Relaxed structures from a DFT study of gaseous Co(SiH3)(CO)2; name: dicarbonyl(silyl)cobalt

They can include metastable forms and fragments. An ion may have rearranged or come apart. Learned potentials proposed many of the starting structures.

The neutral form of Co(SiH3)(CO)2 (2 C, 1 Co, 3 H, 2 O and 1 Si atoms, triplet), relaxed in ωB97X-D3(BJ):
9
pbc="F F F"
Co 0.368 0.472 0.45
Si 0.146 -1.235 -1.204
H 1.429 -1.759 -1.768
H -0.643 -0.801 -2.4
H -0.573 -2.45 -0.706
C -1.448 0.839 0.854
O -2.567 0.94 0.98
C 1.349 1.647 1.565
O 1.938 2.347 2.229

The cation of Co(SiH3)(CO)2 (2 C, 1 Co, 3 H, 2 O and 1 Si atoms, charge +1, doublet), relaxed in ωB97X-D3(BJ):
9
pbc="F F F"
Co 0.178 0.277 0.248
Si -0.285 -1.264 -1.195
H 1.183 -0.587 -0.728
H -0.566 -0.988 -2.616
H -0.331 -2.702 -0.87
C -1.452 0.78 0.957
O -2.459 1.059 1.366
C 1.484 1.395 1.16
O 2.247 2.03 1.676

The anion of Co(SiH3)(CO)2 (2 C, 1 Co, 3 H, 2 O and 1 Si atoms, charge -1, doublet), relaxed in ωB97X-D3(BJ):
9
pbc="F F F"
Co 0.135 -0.396 -0.818
Si -0.118 0.587 1.301
H 0.737 1.773 1.71
H -0.001 -0.244 2.566
H -1.499 1.183 1.516
C 0.685 0.803 -2.008
O 1.045 1.626 -2.74
C -0.333 -2.11 -0.798
O -0.651 -3.222 -0.73
